Relaxed structures from a DFT study of Si on As's site at the As core of the Frank partial of vacancy type in GaAs (F-43m)

They can include metastable forms and reference structures, such as a clean host or a free molecule. Learned potentials proposed many of the starting structures, and made any amorphous part.

The defect in the dipole's cell (As307Ga308Si, charge +1), relaxed in r2SCAN:
616
Lattice="21.3215 -21.2769 -1.8854 20.0624 21.2769 1.9412 0 0 16.0337" pbc="T T T"
As 23.969 -11.875 0.047
Ga 26.286 -11.041 0.02
As 26.288 -8.584 0.027
Ga 21.698 -7.752 0.044
Ga 28.536 -7.619 0.002
As 33.072 -7.463 0.024
Ga 14.813 -7.398 0.048
Ga 7.859 -6.653 0.047
Ga 35.274 -6.256 0.049
As 21.705 -5.306 0.041
As 28.512 -5.211 0.019
As 14.846 -4.965 0.041
Ga 24.007 -4.542 0.033
As 7.896 -4.19 0.041
Ga 30.553 -3.882 0.031
Ga 10.262 -3.664 -0.037
As 35.28 -3.732 0.049
Ga 3.348 -2.962 0.037
As 24.099 -2.108 0.029
Ga 29.542 -1.699 0.038
Ga 26.364 -1.225 0.016
As 19.106 -18.339 0.096
Ga 21.494 -17.578 0.101
As 21.589 -15.114 0.075
Ga 23.948 -14.339 0.059
Ga 16.948 -14.096 0.075
As 17.001 -11.629 0.061
Ga 19.347 -10.945 0.06
Ga 12.433 -10.409 0.077
As 19.376 -8.494 0.052
As 12.446 -7.955 0.085
Ga 17.191 -4.335 0.057
Ga 37.639 -2.845 0.057
As 17.25 -1.914 0.074
Ga 19.565 -1.173 0.061
Ga 12.608 -0.723 0.069
As 3.487 -0.479 0.054
As 37.709 -0.351 0.053
Ga 10.844 3.348 0.52
As 12.671 1.627 0.923
Ga 9.514 7.381 1.73
As 9.588 9.905 1.799
As 7.368 6.111 1.912
As 14.093 7.671 1.918
As 16.312 11.035 1.949
Ga 11.686 11.321 1.902
Ga 27.484 -14.303 2.01
As 27.486 -11.804 2.02
Ga 29.721 -10.694 1.952
As 22.837 -8.583 2.048
As 29.781 -8.214 1.998
Ga 25.146 -7.765 2.032
Ga 31.893 -6.793 2.027
As 25.146 -5.314 2.036
Ga 27.406 -4.387 2.019
As 31.891 -4.281 2.032
Ga 13.724 -4.146 2.046
As 4.486 -3.855 2.04
Ga 34.055 -2.932 2.045
As 27.721 -1.956 2.026
As 13.708 -1.742 2.035
Ga 23.001 -1.249 2.041
As 7.131 -0.715 2.046
As 34.064 -0.305 2.042
Ga 4.797 0.299 2.039
Ga 31.872 0.993 2.032
As 23.003 1.178 2.04
Ga 25.309 1.954 2.031
As 4.971 2.8 2.038
Ga 7.404 3.514 1.996
As 32.158 3.475 2.024
Ga 34.543 4.032 2.026
As 25.307 4.36 2.025
Ga 27.652 4.926 2.022
Ga 20.84 5.309 2.033
As 34.655 6.519 2.013
As 27.731 7.358 2.008
As 20.858 7.746 2.001
Ga 30.11 7.86 2.01
Ga 23.173 8.481 2.002
Ga 16.346 8.595 1.973
As 30.127 10.316 2.001
As 23.191 10.921 1.986
Ga 25.531 11.598 1.992
Ga 18.62 11.873 1.966
As 25.558 14.042 1.982
As 18.637 14.327 1.956
Ga 20.978 15.105 1.969
As 21.039 17.564 1.964
As 22.678 -18.407 2.113
Ga 17.938 -17.484 2.098
As 25.136 -15.153 2.062
As 18.065 -15.004 2.082
Ga 20.427 -14.273 2.078
As 20.478 -11.808 2.066
As 13.55 -11.339 2.07
Ga 22.814 -11.042 2.052
Ga 15.902 -10.72 2.069
As 15.925 -8.271 2.063
As 8.957 -7.578 2.058
Ga 18.27 -7.625 2.06
Ga 11.307 -6.984 2.062
As 18.297 -5.188 2.06
As 11.317 -4.501 2.064
Ga 20.611 -4.456 2.051
Ga 6.87 -3.203 2.057
As 20.694 -2.018 2.051
Ga 16.09 -1.092 2.061
Ga 38.949 0.459 2.057
As 16.269 1.307 2.078
Ga 18.543 2.103 2.056
As 18.546 4.531 2.056
Ga 13.977 5.285 2.184
As 11.58 4.723 2.655
As 12.765 1.488 3.41
As 10.839 6.875 3.689
Ga 12.899 8.277 3.907
As 12.89 10.709 3.921
Ga 15.132 11.778 3.95
As 15.147 14.253 3.942
Ga 26.284 -11.043 4.028
As 26.286 -8.584 4.032
As 12.45 -7.945 4.043
Ga 28.526 -7.607 3.994
As 33.073 -7.468 4.034
As 28.507 -5.203 4.016
Ga 24.009 -4.544 4.044
Ga 30.552 -3.881 4.028
As 35.279 -3.733 4.047
Ga 3.345 -2.966 4.037
As 17.256 -1.909 4.047
Ga 29.539 -1.699 4.016
Ga 19.57 -1.169 4.044
Ga 26.364 -1.231 4.044
As 3.488 -0.483 4.016
Ga 1.155 0.397 4.007
As 30.532 0.497 4.04
Ga 35.358 0.519 4.038
Ga 21.882 2.021 4.042
Ga 15.094 2.128 4.011
As 35.619 3.05 4.034
Ga 3.749 3.645 4.005
As 28.737 4.115 4.047
As 21.924 4.455 4.043
Ga 31.125 4.477 4.041
Ga 24.231 5.193 4.046
As 31.215 6.934 4.02
Ga 33.579 7.478 4.021
As 24.282 7.621 4.006
As 17.447 7.788 3.994
Ga 26.621 8.273 3.991
Ga 19.747 8.593 4.004
As 26.646 10.705 3.99
As 19.751 11.037 3.978
Ga 29.02 11.241 4.003
Ga 22.079 11.795 3.987
As 22.114 14.247 3.976
Ga 24.466 14.955 3.988
Ga 17.467 15.133 3.957
As 17.5 17.601 3.951
Ga 19.868 18.401 3.962
As 19.964 20.878 3.957
As 19.108 -18.338 4.107
Ga 21.495 -17.579 4.114
As 21.59 -15.115 4.085
Ga 23.949 -14.341 4.069
Ga 16.948 -14.1 4.086
As 23.968 -11.876 4.055
As 17.001 -11.633 4.078
Ga 19.347 -10.945 4.072
Ga 12.44 -10.399 4.06
As 19.377 -8.493 4.069
Ga 21.7 -7.752 4.056
Ga 14.815 -7.383 4.072
Ga 7.858 -6.655 4.067
Ga 35.274 -6.258 4.054
As 21.707 -5.306 4.058
As 14.843 -4.947 4.07
Ga 17.192 -4.331 4.063
As 7.892 -4.188 4.076
Ga 37.637 -2.846 4.064
As 24.098 -2.11 4.052
Ga 12.679 -0.85 4.07
As 37.707 -0.35 4.058
Ga 8.213 0.077 4.148
As 26.395 1.15 4.051
As 19.586 1.263 4.075
As 8.543 2.578 4.101
As 15.19 4.515 4.114
Ga 17.459 5.36 4.064
Ga 10.258 -3.67 4.167
Ga 11.01 3.008 4.302
As 10.329 -1.244 4.785
Ga 28.611 1.825 4.803
Ga 9.534 7.328 5.808
As 9.602 9.869 5.819
Ga 29.706 -10.655 5.936
As 7.341 6.141 5.905
As 13.991 7.515 5.948
Ga 11.686 11.314 5.922
As 27.487 -11.801 6.029
As 29.772 -8.182 5.988
Ga 25.151 -7.764 6.04
Ga 31.889 -6.772 6.026
As 25.152 -5.313 6.045
Ga 27.413 -4.39 6.027
As 31.886 -4.262 6.035
As 4.463 -3.853 6.048
As 27.744 -1.959 6.035
Ga 4.657 0.332 6.042
Ga 31.932 0.873 6.041
Ga 25.217 1.912 6.045
As 4.95 2.816 6.017
As 32.156 3.412 6.033
Ga 34.529 4.023 6.037
As 25.342 4.34 6.035
Ga 27.674 5.059 6.029
Ga 20.827 5.301 6.05
As 34.654 6.511 6.028
As 27.717 7.455 6.015
As 20.87 7.741 6.002
Ga 30.113 7.879 6.018
Ga 16.256 8.522 5.987
Ga 23.182 8.484 6.006
As 30.136 10.331 6.01
As 23.194 10.923 5.992
As 16.281 10.982 5.961
Ga 25.538 11.58 6
Ga 18.595 11.847 5.977
As 25.56 14.031 5.994
As 18.624 14.308 5.965
Ga 20.968 15.095 5.976
As 21.035 17.557 5.968
As 22.694 -18.402 6.124
Ga 17.938 -17.484 6.107
As 25.138 -15.147 6.08
As 18.066 -15.004 6.092
Ga 20.428 -14.272 6.088
Ga 27.489 -14.306 6.052
As 20.481 -11.808 6.075
As 13.54 -11.314 6.079
Ga 22.817 -11.042 6.062
Ga 15.897 -10.715 6.082
As 22.842 -8.583 6.058
As 15.917 -8.264 6.082
As 8.974 -7.583 6.067
Ga 18.263 -7.617 6.073
Ga 11.357 -7.101 6.074
As 18.282 -5.179 6.078
As 11.407 -4.673 6.077
Ga 20.598 -4.453 6.063
Ga 13.745 -4.039 6.07
Ga 6.829 -3.18 6.075
Ga 34.069 -2.943 6.051
As 20.649 -2.017 6.07
As 13.871 -1.6 6.052
Ga 22.966 -1.256 6.055
Ga 16.215 -1.041 6.063
As 6.915 -0.648 6.103
As 34.126 -0.332 6.05
Ga 38.957 0.458 6.065
As 22.933 1.172 6.06
As 16.12 1.366 6.091
Ga 18.439 2.116 6.062
Ga 7.368 3.595 6.053
As 18.527 4.543 6.084
Ga 13.999 5.074 6.15
As 12.051 3.508 6.493
As 10.371 -1.206 7.309
Ga 28.613 1.83 7.276
Ga 12.691 -0.535 7.915
As 10.705 6.878 7.856
Ga 12.843 8.214 7.947
As 12.877 10.67 7.932
As 15.142 14.25 7.949
Ga 26.286 -11.038 8.04
As 26.29 -8.581 8.042
Ga 28.533 -7.609 8.009
As 33.068 -7.439 8.038
As 28.511 -5.203 8.028
Ga 30.554 -3.878 8.041
Ga 10.272 -3.627 7.978
Ga 26.365 -1.229 8.035
Ga 8.332 0.188 7.978
Ga 1.159 0.402 8.044
As 30.532 0.5 8.04
As 26.398 1.151 8.035
As 35.62 3.048 8.042
Ga 3.771 3.653 8.023
As 28.738 4.123 8.016
Ga 31.128 4.48 8.021
Ga 24.229 5.191 8.023
As 31.217 6.938 8.021
Ga 33.577 7.496 8.026
As 24.28 7.62 8.015
As 17.467 7.804 7.985
Ga 26.619 8.271 8.036
Ga 19.764 8.601 7.994
As 26.644 10.703 8.015
As 19.758 11.043 7.982
Ga 29.016 11.24 8.014
Ga 15.115 11.768 7.956
Ga 22.084 11.799 7.993
As 22.113 14.25 7.984
Ga 24.463 14.956 7.992
Ga 17.464 15.134 7.964
As 17.502 17.604 7.958
Ga 19.876 18.406 7.971
As 19.99 20.883 7.967
As 19.111 -18.337 8.113
Ga 21.5 -17.576 8.122
As 21.589 -15.113 8.094
Ga 23.946 -14.337 8.086
Ga 16.951 -14.095 8.095
As 23.97 -11.874 8.065
As 17.004 -11.628 8.086
Ga 19.35 -10.942 8.079
Ga 12.435 -10.4 8.095
As 19.379 -8.49 8.075
As 12.446 -7.942 8.106
Ga 21.702 -7.75 8.063
Ga 14.805 -7.354 8.083
Ga 7.868 -6.644 8.065
Ga 35.274 -6.248 8.063
As 21.707 -5.304 8.064
As 14.825 -4.907 8.09
Ga 24.01 -4.543 8.05
Ga 17.177 -4.304 8.081
As 7.911 -4.173 8.057
As 35.279 -3.726 8.063
Ga 3.354 -2.954 8.056
Ga 37.638 -2.843 8.073
As 24.098 -2.108 8.052
As 17.218 -1.88 8.114
Ga 29.541 -1.697 8.052
Ga 19.542 -1.159 8.086
As 3.497 -0.469 8.074
As 37.709 -0.349 8.07
Ga 35.36 0.518 8.063
As 19.542 1.273 8.075
Ga 21.85 2.022 8.068
As 8.56 2.827 8.096
As 21.92 4.455 8.055
Ga 17.433 5.384 8.098
Ga 15.026 2.137 8.155
As 15.169 4.537 8.189
As 12.618 1.877 8.339
Ga 10.616 4.407 8.286
Ga 9.458 7.61 9.796
As 14.114 7.662 9.94
As 9.525 10.06 9.875
Ga 11.683 11.356 9.918
Ga 29.67 -10.597 10.012
As 29.757 -8.141 10.035
Ga 31.89 -6.767 10.045
Ga 27.411 -4.39 10.037
As 31.886 -4.262 10.049
As 27.728 -1.959 10.043
Ga 31.874 0.994 10.048
Ga 25.297 1.952 10.05
As 32.159 3.476 10.041
Ga 34.544 4.033 10.043
As 25.305 4.359 10.044
Ga 27.651 4.927 10.04
As 7.363 6.203 9.964
As 34.657 6.52 10.031
As 27.732 7.36 10.025
As 20.863 7.749 10.008
Ga 30.111 7.862 10.027
Ga 23.177 8.484 10.014
Ga 16.358 8.603 9.984
As 30.131 10.32 10.019
As 23.197 10.927 10
As 16.316 11.041 9.965
Ga 25.537 11.605 10.008
Ga 18.624 11.878 9.982
As 25.566 14.052 9.999
As 18.641 14.332 9.973
Ga 20.982 15.111 9.986
As 21.045 17.57 9.98
As 22.689 -18.402 10.133
Ga 17.941 -17.486 10.115
As 25.129 -15.147 10.094
As 18.067 -15.007 10.099
Ga 20.428 -14.274 10.098
Ga 27.468 -14.285 10.072
As 20.481 -11.809 10.083
As 27.473 -11.782 10.053
As 13.551 -11.334 10.086
Ga 22.817 -11.043 10.072
Ga 15.9 -10.705 10.087
As 22.842 -8.584 10.065
As 15.92 -8.25 10.084
Ga 25.151 -7.765 10.051
As 8.967 -7.564 10.074
Ga 18.267 -7.61 10.078
Ga 11.315 -6.951 10.078
As 25.151 -5.315 10.052
As 18.286 -5.17 10.081
As 11.319 -4.46 10.082
Ga 20.603 -4.447 10.07
Ga 13.697 -3.963 10.065
As 4.507 -3.83 10.057
Ga 6.896 -3.165 10.063
Ga 34.055 -2.924 10.061
As 20.676 -2.009 10.074
As 13.61 -1.523 10.064
Ga 22.988 -1.246 10.061
Ga 16.027 -1.03 10.095
As 7.182 -0.645 10.065
As 34.066 -0.301 10.059
Ga 4.816 0.319 10.053
Ga 38.951 0.461 10.073
As 22.986 1.181 10.063
As 16.158 1.365 10.15
Ga 18.453 2.111 10.091
As 4.967 2.823 10.052
Ga 7.362 3.627 10.085
As 18.529 4.541 10.094
Ga 20.827 5.311 10.06
Ga 13.981 5.275 10.193
As 11.557 4.779 10.653
As 10.862 6.964 11.661
As 12.601 1.691 11.758
Ga 12.929 8.331 11.91
As 12.899 10.752 11.928
Ga 28.515 -7.585 12.041
As 33.071 -7.445 12.049
Ga 29.542 -1.696 12.038
As 3.502 -0.47 12.031
Ga 1.164 0.402 12.021
As 31.217 6.937 12.037
Ga 33.581 7.482 12.037
As 24.281 7.625 12.021
As 17.475 7.804 12.001
Ga 26.622 8.278 12.008
Ga 19.77 8.602 12.011
As 26.65 10.712 12.006
As 19.764 11.048 11.992
Ga 29.026 11.252 12.019
Ga 15.144 11.801 11.963
Ga 22.091 11.806 12.001
As 15.152 14.272 11.956
As 22.127 14.262 11.992
Ga 24.481 14.973 12.004
Ga 17.473 15.145 11.973
As 17.504 17.61 11.966
Ga 19.874 18.408 11.979
As 19.969 20.884 11.974
As 19.11 -18.339 12.124
Ga 21.498 -17.582 12.134
As 21.587 -15.118 12.106
Ga 23.944 -14.343 12.1
Ga 16.947 -14.101 12.1
As 23.963 -11.877 12.079
As 17.002 -11.634 12.087
Ga 26.274 -11.037 12.059
Ga 19.348 -10.944 12.086
Ga 12.442 -10.39 12.074
As 26.283 -8.579 12.059
As 19.379 -8.493 12.078
As 12.448 -7.934 12.055
Ga 21.702 -7.752 12.07
Ga 14.802 -7.333 12.077
Ga 7.858 -6.649 12.078
Ga 35.276 -6.247 12.07
As 21.709 -5.306 12.069
As 28.501 -5.187 12.051
As 14.814 -4.88 12.068
Ga 24.011 -4.544 12.059
Ga 17.173 -4.304 12.082
As 7.891 -4.18 12.085
Ga 30.553 -3.878 12.054
As 35.28 -3.725 12.064
Ga 3.356 -2.953 12.053
Ga 37.639 -2.841 12.081
As 24.101 -2.11 12.064
As 17.214 -1.881 12.068
Ga 19.538 -1.156 12.064
Ga 26.367 -1.231 12.059
As 37.709 -0.347 12.074
As 30.535 0.499 12.057
Ga 35.36 0.52 12.056
As 26.4 1.15 12.062
As 19.542 1.275 12.098
Ga 21.85 2.024 12.061
Ga 14.942 2.157 12.127
As 8.52 2.638 12.122
As 35.62 3.05 12.051
Ga 3.764 3.649 12.051
As 28.74 4.118 12.062
As 21.919 4.457 12.064
Ga 31.128 4.479 12.057
Ga 24.229 5.195 12.064
Ga 17.416 5.375 12.095
Ga 10.253 -3.653 12.191
Ga 12.635 -0.647 12.221
Ga 8.245 0.114 12.206
As 15.134 4.543 12.178
Ga 10.917 3.278 12.507
Ga 28.615 1.828 12.816
As 10.321 -1.246 12.853
Ga 9.535 7.4 13.751
As 9.586 9.926 13.832
As 7.375 6.141 13.925
As 14.107 7.669 13.936
Ga 11.681 11.344 13.924
As 27.488 -11.807 14.049
Ga 29.709 -10.667 13.969
As 29.775 -8.193 14.021
As 32.157 3.412 14.049
As 25.347 4.342 14.049
Ga 27.678 5.062 14.045
As 34.654 6.511 14.044
As 27.718 7.458 14.032
As 20.868 7.743 14.021
Ga 30.114 7.883 14.034
Ga 23.182 8.484 14.024
Ga 16.353 8.601 13.996
As 30.138 10.337 14.026
As 23.194 10.924 14.009
As 16.319 11.041 13.974
Ga 25.539 11.583 14.016
Ga 18.627 11.879 13.991
As 25.562 14.034 14.011
As 18.642 14.333 13.98
Ga 20.983 15.111 13.992
As 21.047 17.57 13.983
As 22.695 -18.406 14.143
Ga 17.937 -17.486 14.123
As 25.148 -15.156 14.097
As 18.063 -15.006 14.107
Ga 20.424 -14.274 14.105
Ga 27.505 -14.315 14.056
As 20.478 -11.809 14.091
As 13.539 -11.314 14.092
Ga 22.812 -11.041 14.081
Ga 15.896 -10.716 14.085
As 22.839 -8.582 14.075
As 15.916 -8.265 14.07
Ga 25.146 -7.761 14.063
As 8.971 -7.582 14.082
Ga 18.263 -7.62 14.081
Ga 11.355 -7.104 14.089
Ga 31.889 -6.778 14.053
As 25.15 -5.311 14.064
As 18.283 -5.183 14.077
As 11.404 -4.68 14.091
Ga 20.598 -4.455 14.072
Ga 27.41 -4.383 14.059
As 31.888 -4.266 14.06
Ga 13.735 -4.018 14.102
As 4.457 -3.863 14.065
Ga 6.819 -3.19 14.082
Ga 34.07 -2.945 14.071
As 20.651 -2.019 14.07
As 27.745 -1.954 14.059
As 13.836 -1.573 14.141
Ga 22.967 -1.257 14.063
Ga 16.185 -1.034 14.108
As 6.899 -0.68 14.11
As 34.127 -0.334 14.068
Ga 4.664 0.338 14.065
Ga 38.96 0.457 14.081
Ga 31.934 0.873 14.058
As 22.939 1.171 14.06
Ga 25.221 1.914 14.052
Ga 18.407 2.118 14.104
As 4.982 2.821 14.05
Ga 34.529 4.023 14.054
As 18.511 4.544 14.099
Ga 20.817 5.303 14.067
As 16.075 1.374 14.153
Ga 7.441 3.569 14.155
Ga 13.982 5.274 14.184
As 11.608 4.659 14.618
Ga 28.615 1.829 15.288
As 10.302 -1.24 15.374
As 10.875 6.868 15.687
Ga 12.918 8.303 15.913
As 12.895 10.732 15.934
Ga 8.252 0.183 16.013
As 26.4 1.154 16.046
Ga 3.778 3.637 16.041
As 28.739 4.122 16.032
Ga 31.128 4.48 16.037
Ga 24.234 5.193 16.036
As 31.216 6.938 16.037
Ga 33.576 7.496 16.041
As 24.278 7.621 16.034
As 17.467 7.794 16.012
Ga 19.763 8.592 16.02
As 26.642 10.702 16.032
As 19.757 11.038 16
Ga 29.014 11.241 16.03
Ga 15.139 11.796 15.97
Ga 22.082 11.793 16.011
As 22.11 14.246 16
As 15.151 14.27 15.965
Ga 24.458 14.949 16.009
Ga 17.473 15.145 15.981
As 17.507 17.612 15.974
Ga 19.88 18.41 15.987
As 19.994 20.886 15.98
Ga 1.157 0.399 16.062
As 30.532 0.499 16.056
Ga 35.359 0.516 16.081
As 19.581 1.259 16.07
Ga 21.878 2.02 16.073
Si 8.548 2.623 16.126
As 35.619 3.046 16.058
As 21.928 4.453 16.062
Ga 17.407 5.364 16.109
Ga 26.618 8.271 16.053
Ga 15.02 2.154 16.234
As 15.11 4.548 16.192
